Relaxed structures: Pnma PdSi(111) on Pnma TiSi(001)

2 cells of PdSi(111) on 4 of TiSi(001), with [01-1] along [010]; the film is strained by +3.7% and +1.9% in the plane and −2.1% along its normal. The learned potential PET-MAD placed the film on the substrate, for up to three pairs of terminations. DFT then relaxed up to 6 Å on each side of the interface, with the rest of the substrate held and the rest of the film rigid, and the same atoms of each slab alone.

The interface (40 Pd, 80 Si and 40 Ti atoms), relaxed in r2SCAN+rVV10:
160
Lattice="-7.2539 0 0 -3.6269 -12.9997 0 0 0 38.4" pbc="T T F"
Si -8.162 -12.784 7.382
Si -4.535 -12.784 7.382
Si -8.162 -6.284 7.382
Si -4.535 -6.284 7.382
Ti -9.977 -11.092 7.48
Ti -6.35 -11.092 7.48
Ti -6.35 -4.592 7.48
Ti -2.723 -4.592 7.48
Si -8.163 -9.445 8.306
Si -4.536 -9.445 8.306
Si -4.536 -2.946 8.306
Si -0.909 -2.946 8.306
Ti -6.349 -7.617 8.542
Ti -2.722 -7.617 8.542
Ti -6.349 -1.117 8.542
Ti -2.722 -1.117 8.542
Ti -8.162 -11.836 9.829
Ti -4.535 -11.836 9.829
Ti -8.162 -5.337 9.829
Ti -4.535 -5.337 9.829
Si -9.975 -10.018 9.864
Si -6.348 -10.018 9.864
Si -6.348 -3.519 9.864
Si -2.721 -3.519 9.864
Si -6.348 -6.786 10.941
Si -2.721 -6.786 10.941
Si -6.348 -0.286 10.941
Si -2.721 -0.286 10.941
Ti -8.161 -8.597 10.989
Ti -4.534 -8.597 10.989
Ti -4.534 -2.097 10.989
Ti -0.907 -2.097 10.989
Ti -9.974 -10.892 12.277
Ti -6.347 -10.892 12.277
Ti -6.347 -4.393 12.277
Ti -2.72 -4.393 12.277
Si -8.161 -12.713 12.36
Si -4.534 -12.713 12.36
Si -8.161 -6.214 12.36
Si -4.534 -6.214 12.36
Si -8.161 -9.464 13.41
Si -4.534 -9.464 13.41
Si -4.534 -2.964 13.41
Si -0.907 -2.964 13.41
Ti -6.344 -7.663 13.469
Ti -2.722 -7.66 13.472
Ti -6.342 -1.145 13.493
Ti -2.713 -1.142 13.498
Ti -8.142 -11.871 14.804
Ti -4.514 -11.876 14.789
Ti -4.539 -5.354 14.769
Ti -8.165 -5.346 14.777
Si -6.342 -3.533 14.844
Si -2.723 -3.533 14.839
Si -9.965 -10.053 14.856
Si -6.34 -10.055 14.855
Si -6.373 -6.813 15.865
Si -2.707 -6.809 15.866
Si -6.29 -0.301 15.927
Si -2.707 -0.295 15.937
Ti -8.157 -8.628 16.032
Ti -4.534 -8.636 16.019
Ti -0.901 -2.116 16
Ti -4.521 -2.138 16.059
Si -4.549 -6.264 17.223
Ti -6.303 -4.408 17.218
Ti -2.743 -4.404 17.206
Si -4.468 -12.761 17.322
Ti -9.968 -10.874 17.271
Ti -6.281 -10.856 17.272
Si -8.174 -6.206 17.319
Si -8.093 -12.714 17.453
Si -8.2 -9.523 18.433
Ti -6.39 -7.67 18.406
Ti -2.769 -7.651 18.398
Si -8.068 -3.123 18.373
Ti -2.553 -1.311 18.424
Si -4.537 -9.454 18.485
Ti -6.242 -1.253 18.463
Si -4.468 -3.077 18.571
Pd -4.664 -5.465 19.442
Pd -4.241 -11.889 19.541
Pd -8.347 -5.349 19.584
Pd -7.168 -12.026 19.766
Si -6.423 -9.755 20.091
Si -2.774 -9.941 20.152
Pd -8.278 -8.103 20.545
Si -1.669 -2.882 20.543
Si -9.307 -12.463 20.704
Pd -4.038 -1.655 20.736
Pd -4.66 -8.069 20.773
Si -2.876 -6.389 20.838
Si -6.513 -6.34 20.895
Si -5.262 -3.684 20.944
Si -1.917 -0.289 21.111
Pd -6.972 -1.427 21.171
Pd -5.466 -10.858 21.976
Pd -8.529 -10.593 22.131
Pd -7.372 -4.162 22.051
Pd -3.002 -4.154 22.169
Si -8.586 -8.04 22.939
Si -3.27 -1.521 23.043
Si -4.968 -8.801 23.217
Pd -3.545 -6.808 23.166
Pd -5.402 -0.221 23.213
Si -3.364 -11.057 23.284
Si -5.126 -4.632 23.331
Pd -6.519 -6.615 23.416
Si -6.861 -2.224 23.47
Pd -1.166 -0.128 23.495
Si -6.973 -11.771 23.674
Si -8.742 -5.447 23.691
Pd -7.133 -9.29 24.452
Pd -1.767 -2.786 24.523
Pd -2.888 -9.117 24.745
Pd -4.701 -2.617 24.745
Si -3.107 -6.556 25.563
Si -4.921 -0.056 25.563
Pd -3.502 -11.804 25.752
Pd -5.316 -5.304 25.752
Si -5.048 -9.633 25.874
Si -6.745 -7.316 25.934
Si -6.861 -3.133 25.874
Si -1.305 -0.816 25.934
Pd -6.476 -11.649 26.059
Pd -8.289 -5.149 26.059
Si -8.684 -10.392 26.246
Si -3.244 -3.893 26.246
Pd -8.887 -7.83 27.073
Pd -3.446 -1.33 27.073
Pd -4.577 -7.692 27.265
Pd -6.39 -1.192 27.265
Si -10.22 -11.625 28.137
Si -4.78 -5.125 28.137
Pd -5.141 -10.397 28.231
Pd -6.954 -3.897 28.231
Si -6.719 -8.192 28.429
Si -1.278 -1.692 28.429
Si -6.513 -12.389 28.566
Pd -8.114 -10.23 28.578
Si -8.327 -5.89 28.566
Pd -2.673 -3.73 28.578
Si -3.092 -9.006 28.769
Si -4.905 -2.506 28.769
Pd -8.722 -12.95 29.484
Pd -3.282 -6.45 29.484
Pd -4.38 -12.751 29.939
Pd -6.193 -6.251 29.939
Si -4.429 -10.335 30.677
Pd -6.573 -9.022 30.693
Si -6.243 -3.835 30.677
Pd -1.132 -2.522 30.693
Si -7.845 -11.035 30.99
Pd -9.53 -8.935 30.971
Si -8.412 -6.724 31.011
Si -2.405 -4.536 30.99
Pd -4.09 -2.435 30.971
Si -2.971 -0.224 31.011
Si -4.508 -7.846 31.105
Si -6.322 -1.346 31.105

The strained slab of Pnma PdSi(111) alone (40 Pd and 40 Si atoms), relaxed in r2SCAN+rVV10:
80
Lattice="-7.2539 0 0 -3.6269 -12.9997 0 0 0 25.6" pbc="T T F"
Pd -3.767 -12.114 7.138
Pd -5.58 -5.614 7.138
Pd -6.786 -11.861 7.412
Pd -8.6 -5.361 7.412
Si -6.899 -9.461 7.811
Si -1.459 -2.961 7.811
Si -8.898 -12.639 7.997
Si -3.458 -6.139 7.998
Si -3.302 -10.114 8.194
Pd -9.188 -8.146 8.153
Si -5.116 -3.614 8.194
Pd -3.748 -1.647 8.154
Pd -4.834 -8.133 8.403
Si -7.057 -6.927 8.377
Pd -6.647 -1.633 8.403
Si -1.617 -0.427 8.377
Pd -5.388 -10.667 9.468
Pd -7.202 -4.167 9.469
Pd -8.348 -10.555 9.575
Pd -2.908 -4.055 9.575
Si -8.515 -8.039 10.401
Si -3.075 -1.539 10.401
Pd -3.442 -6.748 10.559
Pd -5.255 -0.248 10.559
Si -3.22 -11.117 10.676
Si -5.034 -4.618 10.676
Si -4.903 -8.711 10.778
Pd -6.445 -6.64 10.837
Si -6.716 -2.211 10.779
Pd -1.005 -0.14 10.837
Si -6.834 -11.874 11.055
Si -8.647 -5.375 11.055
Pd -7.052 -9.298 11.909
Pd -1.612 -2.798 11.909
Pd -2.757 -9.135 12.131
Pd -4.571 -2.635 12.131
Si -2.977 -6.574 12.949
Si -4.79 -0.075 12.949
Pd -3.372 -11.822 13.138
Pd -5.186 -5.322 13.138
Si -4.918 -9.651 13.26
Si -6.615 -7.334 13.32
Si -6.731 -3.152 13.26
Si -1.175 -0.834 13.32
Pd -6.345 -11.668 13.445
Pd -8.159 -5.168 13.445
Si -8.554 -10.411 13.631
Si -3.114 -3.911 13.631
Pd -8.757 -7.848 14.459
Pd -3.316 -1.348 14.459
Pd -4.446 -7.71 14.651
Pd -6.26 -1.21 14.651
Si -10.09 -11.643 15.523
Si -4.65 -5.144 15.523
Pd -5.011 -10.415 15.617
Pd -6.824 -3.916 15.617
Si -6.588 -8.21 15.815
Si -1.148 -1.711 15.815
Si -6.383 -12.408 15.951
Pd -7.983 -10.248 15.963
Si -8.196 -5.908 15.951
Pd -2.543 -3.748 15.963
Si -2.961 -9.024 16.154
Si -4.775 -2.524 16.154
Pd -8.592 -12.969 16.87
Pd -3.152 -6.469 16.87
Pd -4.25 -12.77 17.325
Pd -6.063 -6.27 17.325
Si -4.299 -10.353 18.063
Pd -6.442 -9.041 18.078
Si -6.113 -3.853 18.063
Pd -1.002 -2.541 18.078
Si -7.715 -11.054 18.376
Pd -9.4 -8.953 18.357
Si -8.281 -6.742 18.396
Si -2.275 -4.554 18.376
Pd -3.959 -2.454 18.357
Si -2.841 -0.243 18.396
Si -4.378 -7.864 18.491
Si -6.191 -1.365 18.491

The interface (40 Pd, 80 Si and 40 Ti atoms), relaxed in r2SCAN+rVV10:
160
Lattice="-7.2539 0 0 -3.6269 -12.9997 0 0 0 38.4" pbc="T T F"
Si -8.162 -12.784 7.203
Si -4.535 -12.784 7.203
Si -8.162 -6.284 7.203
Si -4.535 -6.284 7.203
Ti -9.977 -11.092 7.301
Ti -6.35 -11.092 7.301
Ti -6.35 -4.592 7.301
Ti -2.723 -4.592 7.301
Si -8.163 -9.445 8.128
Si -4.536 -9.445 8.128
Si -4.536 -2.946 8.128
Si -0.909 -2.946 8.128
Ti -6.349 -7.617 8.363
Ti -2.722 -7.617 8.363
Ti -6.349 -1.117 8.363
Ti -2.722 -1.117 8.363
Ti -8.162 -11.836 9.651
Ti -4.535 -11.836 9.651
Si -9.975 -10.018 9.686
Si -6.348 -10.018 9.686
Ti -8.162 -5.337 9.651
Ti -4.535 -5.337 9.651
Si -6.348 -3.519 9.686
Si -2.721 -3.519 9.686
Ti -8.161 -8.597 10.81
Ti -4.534 -8.597 10.81
Si -6.348 -6.786 10.762
Si -2.721 -6.786 10.762
Ti -4.534 -2.097 10.81
Ti -0.907 -2.097 10.81
Si -6.348 -0.286 10.762
Si -2.721 -0.286 10.762
Ti -9.974 -10.892 12.098
Ti -6.347 -10.892 12.098
Ti -6.347 -4.393 12.098
Ti -2.72 -4.393 12.098
Si -8.161 -12.713 12.181
Si -4.534 -12.713 12.181
Si -8.161 -6.214 12.181
Si -4.534 -6.214 12.181
Si -8.161 -9.464 13.231
Si -4.534 -9.464 13.231
Si -4.534 -2.964 13.231
Si -0.907 -2.964 13.231
Ti -6.343 -7.626 13.335
Ti -2.719 -7.631 13.325
Ti -6.343 -1.168 13.291
Ti -2.715 -1.169 13.287
Ti -4.529 -11.852 14.546
Ti -8.162 -11.844 14.538
Si -9.973 -10.02 14.631
Si -6.345 -10.023 14.613
Ti -8.151 -5.39 14.643
Ti -4.54 -5.397 14.651
Si -6.341 -3.563 14.74
Si -2.724 -3.57 14.743
Si -6.297 -0.292 15.666
Si -2.749 -0.285 15.659
Ti -8.159 -8.639 15.823
Ti -4.537 -8.645 15.845
Si -6.341 -6.817 15.816
Si -2.713 -6.808 15.774
Ti -0.91 -2.083 15.814
Ti -4.53 -2.108 15.884
Ti -6.279 -10.917 16.901
Si -4.5 -12.706 16.994
Ti -9.992 -10.914 16.953
Si -8.152 -12.55 17.128
Ti -6.373 -4.403 17.225
Si -8.16 -6.309 17.306
Si -4.514 -6.27 17.322
Ti -2.68 -4.397 17.267
Si -8.115 -9.829 18.189
Si -4.526 -9.774 18.204
Ti -2.716 -7.998 18.189
Ti -2.719 -0.825 18.246
Si -0.896 -2.677 18.287
Ti -6.267 -0.949 18.253
Ti -6.316 -7.934 18.393
Si -4.462 -2.763 18.38
Si -4.39 -12.14 19.301
Si -6.15 -5.553 19.612
Pd -6.409 -10.691 19.802
Si -8.069 -12.564 19.891
Pd -9.734 -10.47 20.023
Si -2.555 -6.224 19.962
Pd -8.268 -4.348 19.953
Si -8.301 -8.338 20.076
Si -6.297 -2.733 20.137
Si -2.59 -2.416 20.057
Pd -4.167 -4.229 20.302
Si -4.592 -9.055 20.43
Pd -6.507 -0.201 21.068
Pd -4.704 -6.775 21.172
Pd -2.273 -0.136 21.242
Pd -7.643 -6.542 21.513
Si -6.092 -10.529 22.195
Si -7.846 -3.961 22.263
Pd -8.311 -9.255 22.379
Si -4.387 -0.56 22.45
Si -9.716 -11.255 22.503
Si -2.574 -7.066 22.545
Pd -2.814 -2.752 22.451
Si -4.251 -4.759 22.657
Pd -5.773 -2.605 22.655
Pd -4.009 -9.07 22.785
Si -0.716 -1.294 22.822
Si -6.211 -7.88 22.928
Pd -4.595 -11.792 23.678
Pd -6.398 -5.259 23.752
Pd -7.576 -11.618 23.962
Pd -2.109 -5.102 23.988
Si -7.762 -9.051 24.782
Si -2.321 -2.551 24.782
Pd -2.717 -7.799 24.971
Pd -4.53 -1.299 24.971
Si -9.702 -12.128 25.093
Si -4.262 -5.628 25.093
Si -4.146 -9.81 25.153
Si -5.959 -3.31 25.153
Pd -5.69 -7.644 25.278
Pd -7.503 -1.144 25.278
Si -6.085 -12.887 25.465
Si -7.899 -6.387 25.465
Pd -6.308 -10.33 26.282
Pd -8.121 -3.83 26.282
Pd -9.248 -10.17 26.521
Pd -3.807 -3.67 26.521
Si -2.176 -7.598 27.335
Si -3.989 -1.098 27.335
Pd -9.824 -12.851 27.553
Si -4.149 -10.76 27.6
Pd -4.383 -6.351 27.553
Si -5.962 -4.26 27.6
Si -5.798 -8.366 27.731
Si -7.612 -1.867 27.731
Pd -5.561 -12.737 27.831
Pd -7.375 -6.237 27.831
Si -7.763 -11.453 28
Si -2.323 -4.953 28
Pd -7.932 -8.929 28.795
Pd -2.492 -2.429 28.795
Pd -3.602 -8.819 28.897
Pd -5.416 -2.319 28.897
Si -9.263 -12.584 30
Pd -4.193 -11.345 29.979
Si -3.823 -6.084 30
Pd -6.006 -4.846 29.979
Si -5.734 -9.355 30.129
Si -7.547 -2.855 30.129
Pd -7.117 -11.325 30.255
Si -7.395 -6.857 30.334
Pd -1.677 -4.825 30.255
Si -1.954 -0.358 30.334
Si -9.381 -10.022 30.564
Si -3.941 -3.522 30.564
Pd -2.235 -7.624 30.98
Pd -4.048 -1.124 30.98
Pd -5.319 -7.392 31.303
Pd -7.133 -0.892 31.303

The strained slab of Pnma PdSi(111) alone (40 Pd and 40 Si atoms), relaxed in r2SCAN+rVV10:
80
Lattice="-7.2539 0 0 -3.6269 -12.9997 0 0 0 25.6" pbc="T T F"
Si -4.663 -11.638 7.045
Si -6.475 -5.139 7.044
Si -7.936 -12.813 7.173
Pd -6.903 -10.566 7.232
Si -8.534 -8.528 7.181
Si -2.497 -6.312 7.174
Pd -1.461 -4.066 7.232
Si -3.091 -2.029 7.18
Si -6.536 -2.666 7.45
Pd -9.814 -10.512 7.503
Si -4.724 -9.166 7.45
Pd -4.372 -4.014 7.502
Pd -4.713 -6.775 8.272
Pd -6.525 -0.275 8.272
Pd -7.634 -6.555 8.711
Pd -2.193 -0.056 8.711
Si -5.994 -10.538 9.409
Si -7.807 -4.037 9.409
Pd -8.208 -9.297 9.623
Si -2.58 -7.145 9.65
Pd -2.768 -2.797 9.623
Si -4.393 -0.645 9.65
Si -9.634 -11.333 9.757
Si -4.194 -4.832 9.757
Pd -3.926 -9.181 9.914
Pd -5.739 -2.681 9.915
Si -6.103 -7.909 10.036
Si -0.662 -1.409 10.036
Pd -4.511 -11.835 10.954
Pd -6.325 -5.335 10.954
Pd -7.489 -11.673 11.131
Pd -2.049 -5.173 11.131
Si -7.686 -9.113 11.963
Si -2.246 -2.613 11.963
Pd -2.641 -7.861 12.152
Pd -4.454 -1.361 12.152
Si -9.627 -12.19 12.274
Si -4.07 -9.873 12.334
Si -4.186 -5.69 12.274
Si -5.884 -3.373 12.334
Pd -5.614 -7.706 12.459
Pd -7.428 -1.206 12.459
Si -6.01 -12.95 12.645
Si -7.823 -6.45 12.645
Pd -6.232 -10.393 13.463
Pd -8.045 -3.893 13.463
Pd -9.172 -10.232 13.702
Pd -3.731 -3.732 13.702
Si -9.354 -7.66 14.516
Si -3.914 -1.16 14.516
Pd -9.748 -12.913 14.734
Pd -4.308 -6.413 14.734
Si -4.073 -10.822 14.781
Si -5.886 -4.322 14.781
Si -5.723 -8.429 14.912
Si -7.536 -1.929 14.912
Pd -5.486 -12.799 15.012
Pd -7.299 -6.299 15.012
Si -7.688 -11.515 15.181
Si -2.247 -5.015 15.181
Pd -7.856 -8.991 15.976
Pd -2.416 -2.491 15.976
Pd -3.527 -8.881 16.078
Pd -5.34 -2.382 16.078
Si -9.187 -12.646 17.181
Pd -4.117 -11.408 17.16
Si -3.747 -6.146 17.181
Pd -5.93 -4.908 17.16
Si -5.658 -9.417 17.31
Si -7.472 -2.917 17.31
Pd -7.042 -11.387 17.436
Pd -1.601 -4.887 17.436
Si -7.319 -6.92 17.515
Si -1.879 -0.42 17.515
Si -9.306 -10.084 17.745
Si -3.865 -3.584 17.745
Pd -2.159 -7.686 18.161
Pd -3.973 -1.186 18.161
Pd -5.244 -7.454 18.484
Pd -7.057 -0.955 18.484

The interface (40 Pd, 80 Si and 40 Ti atoms), relaxed in r2SCAN+rVV10:
160
Lattice="-7.2539 0 0 -3.6269 -12.9997 0 0 0 38.4" pbc="T T F"
Si -8.162 -12.784 7.23
Si -4.535 -12.784 7.23
Si -8.162 -6.284 7.23
Si -4.535 -6.284 7.23
Ti -9.977 -11.092 7.329
Ti -6.35 -11.092 7.329
Ti -6.35 -4.592 7.329
Ti -2.723 -4.592 7.329
Si -8.163 -9.445 8.155
Si -4.536 -9.445 8.155
Si -4.536 -2.946 8.155
Si -0.909 -2.946 8.155
Ti -6.349 -7.617 8.39
Ti -2.722 -7.617 8.39
Ti -6.349 -1.117 8.39
Ti -2.722 -1.117 8.39
Ti -8.162 -11.836 9.678
Ti -4.535 -11.836 9.678
Si -9.975 -10.018 9.713
Si -6.348 -10.018 9.713
Ti -8.162 -5.337 9.678
Ti -4.535 -5.337 9.678
Si -6.348 -3.519 9.713
Si -2.721 -3.519 9.713
Ti -8.161 -8.597 10.838
Ti -4.534 -8.597 10.838
Si -6.348 -6.786 10.789
Si -2.721 -6.786 10.789
Ti -4.534 -2.097 10.838
Ti -0.907 -2.097 10.838
Si -6.348 -0.286 10.789
Si -2.721 -0.286 10.789
Ti -9.974 -10.892 12.126
Ti -6.347 -10.892 12.126
Ti -6.347 -4.393 12.126
Ti -2.72 -4.393 12.126
Si -8.161 -12.713 12.209
Si -4.534 -12.713 12.209
Si -8.161 -6.214 12.209
Si -4.534 -6.214 12.209
Si -8.161 -9.464 13.259
Si -4.534 -9.464 13.259
Ti -6.344 -7.637 13.345
Si -4.534 -2.964 13.259
Si -0.907 -2.964 13.259
Ti -6.346 -1.161 13.321
Ti -2.719 -1.159 13.321
Ti -2.717 -7.633 13.353
Ti -8.166 -11.847 14.624
Ti -4.53 -11.845 14.624
Ti -4.535 -5.37 14.628
Si -9.966 -10.021 14.687
Si -6.351 -10.028 14.682
Ti -8.164 -5.367 14.662
Si -6.346 -3.551 14.72
Si -2.724 -3.554 14.727
Si -6.331 -0.296 15.725
Si -2.733 -0.289 15.717
Ti -4.531 -8.608 15.81
Si -6.338 -6.769 15.782
Si -2.715 -6.774 15.801
Ti -4.538 -2.113 15.849
Ti -0.908 -2.094 15.827
Ti -8.147 -8.59 15.875
Ti -9.878 -10.906 17.036
Ti -6.399 -10.944 17.022
Si -4.516 -12.72 17.137
Ti -6.356 -4.358 17.149
Si -8.174 -12.724 17.238
Ti -2.744 -4.408 17.189
Si -4.535 -6.201 17.303
Si -8.129 -6.247 17.391
Si -4.506 -9.757 18.125
Ti -6.188 -7.886 18.184
Si -0.952 -2.974 18.204
Ti -2.736 -1.197 18.171
Si -8.112 -9.556 18.344
Ti -2.821 -7.844 18.255
Si -4.54 -2.994 18.279
Ti -6.357 -1.188 18.289
Pd -4.581 -11.96 19.392
Si -1.847 -5.812 19.735
Pd -6.736 -5.687 19.775
Si -2.843 -3.624 19.949
Si -6.422 -3.318 19.941
Si -6.797 -12.58 20.241
Si -4.65 -9.299 20.376
Pd -1.226 -1.784 20.354
Si -8.195 -10.627 20.49
Pd -7.124 -8.431 20.556
Pd -4.428 -1.652 20.556
Si -4.882 -6.834 20.678
Si -6.518 -0.227 20.736
Pd -2.714 -7.784 20.875
Pd -3.077 -10.819 21.634
Pd -4.835 -4.369 21.569
Pd -6.014 -10.698 21.907
Pd -7.897 -4.142 21.886
Si -6.255 -8.102 22.736
Si -0.788 -1.64 22.676
Pd -3 -0.379 22.802
Pd -8.379 -6.832 22.916
Si -2.74 -4.728 22.909
Si -8.194 -11.213 23.01
Si -4.424 -2.396 22.968
Si -2.563 -8.858 23.064
Pd -4.218 -6.687 23.164
Pd -5.979 -0.237 23.169
Si -4.554 -12.028 23.335
Si -6.368 -5.383 23.293
Pd -4.738 -9.401 24.174
Pd -6.561 -2.897 24.187
Pd -2.291 -2.749 24.391
Pd -7.71 -9.24 24.459
Si -7.925 -6.677 25.225
Si -2.484 -0.177 25.225
Pd -8.32 -11.925 25.414
Pd -2.88 -5.425 25.414
Si -9.865 -9.754 25.536
Si -4.425 -3.254 25.536
Si -4.309 -7.436 25.596
Si -6.122 -0.936 25.596
Pd -4.04 -11.77 25.721
Pd -5.853 -5.27 25.721
Si -6.248 -10.513 25.907
Si -8.062 -4.013 25.907
Pd -6.45 -7.96 26.722
Pd -1.009 -1.46 26.722
Pd -9.411 -7.818 26.929
Pd -3.97 -1.318 26.929
Si -7.763 -11.739 27.773
Si -2.322 -5.24 27.773
Pd -9.944 -10.499 27.939
Pd -4.503 -3.999 27.939
Si -4.281 -8.372 28.081
Si -6.095 -1.872 28.081
Si -4.093 -12.489 28.189
Si -5.906 -5.989 28.189
Pd -5.673 -10.361 28.268
Pd -7.486 -3.861 28.268
Si -7.897 -9.1 28.442
Si -2.456 -2.6 28.442
Pd -8.074 -6.618 29.083
Pd -2.634 -0.118 29.083
Pd -9.232 -12.922 29.438
Pd -3.792 -6.422 29.438
Si -9.301 -10.298 30.385
Pd -4.177 -9.08 30.427
Si -3.86 -3.798 30.385
Pd -5.991 -2.581 30.427
Si -5.955 -6.816 30.633
Si -0.514 -0.316 30.633
Pd -7.185 -8.917 30.667
Pd -1.745 -2.417 30.667
Si -5.36 -11.166 30.756
Si -7.173 -4.667 30.756
Si -9.393 -7.678 30.954
Si -3.952 -1.179 30.954
Pd -7.57 -11.739 31.271
Pd -2.129 -5.239 31.271

The strained slab of Pnma PdSi(111) alone (40 Pd and 40 Si atoms), relaxed in r2SCAN+rVV10:
80
Lattice="-7.2539 0 0 -3.6269 -12.9997 0 0 0 25.6" pbc="T T F"
Pd -4.71 -11.997 7.062
Pd -6.524 -5.497 7.062
Si -4.714 -9.558 7.397
Si -6.527 -3.058 7.397
Si -6.917 -12.633 7.492
Si -8.73 -6.133 7.492
Si -8.13 -10.453 7.697
Pd -6.936 -8.32 7.7
Si -2.689 -3.953 7.697
Pd -1.495 -1.82 7.7
Pd -2.67 -8.189 7.894
Si -4.801 -6.938 7.903
Pd -4.483 -1.689 7.894
Si -6.614 -0.438 7.903
Pd -3.032 -10.827 8.896
Pd -4.846 -4.327 8.896
Pd -6.013 -10.62 9.25
Pd -7.827 -4.12 9.25
Si -6.197 -8.14 9.906
Si -0.756 -1.64 9.906
Pd -8.406 -6.876 10.079
Pd -2.966 -0.376 10.079
Si -8.183 -11.25 10.184
Si -2.57 -8.865 10.239
Si -2.743 -4.75 10.184
Si -4.383 -2.365 10.239
Pd -4.138 -6.754 10.388
Pd -5.952 -0.254 10.388
Si -4.502 -12.008 10.559
Si -6.316 -5.508 10.559
Pd -4.685 -9.405 11.44
Pd -6.499 -2.905 11.44
Pd -7.677 -9.258 11.645
Pd -2.236 -2.758 11.645
Si -7.868 -6.697 12.457
Si -2.427 -0.197 12.457
Pd -8.263 -11.945 12.646
Pd -2.823 -5.445 12.646
Si -9.809 -9.774 12.768
Si -4.252 -7.457 12.828
Si -4.368 -3.274 12.768
Si -6.065 -0.957 12.828
Pd -3.983 -11.79 12.953
Pd -5.796 -5.29 12.953
Si -6.191 -10.534 13.139
Si -8.005 -4.034 13.139
Pd -6.393 -7.981 13.954
Pd -0.952 -1.481 13.954
Pd -9.354 -7.838 14.161
Pd -3.913 -1.338 14.161
Si -7.706 -11.76 15.005
Si -2.265 -5.26 15.005
Pd -9.887 -10.519 15.171
Pd -4.446 -4.019 15.171
Si -4.224 -8.392 15.313
Si -6.038 -1.892 15.313
Si -4.036 -12.509 15.421
Si -5.849 -6.009 15.421
Pd -5.616 -10.381 15.5
Pd -7.429 -3.881 15.5
Si -7.84 -9.12 15.674
Si -2.399 -2.621 15.674
Pd -8.018 -6.638 16.314
Pd -2.577 -0.138 16.314
Pd -9.175 -12.942 16.67
Pd -3.735 -6.442 16.67
Si -9.244 -10.318 17.617
Si -3.804 -3.818 17.617
Pd -4.12 -9.101 17.659
Pd -5.934 -2.601 17.659
Pd -7.128 -8.937 17.899
Si -5.898 -6.836 17.865
Pd -1.688 -2.437 17.899
Si -0.457 -0.337 17.865
Si -5.303 -11.187 17.987
Si -7.117 -4.687 17.987
Si -9.336 -7.699 18.186
Si -3.895 -1.199 18.186
Pd -7.513 -11.76 18.503
Pd -2.072 -5.26 18.503
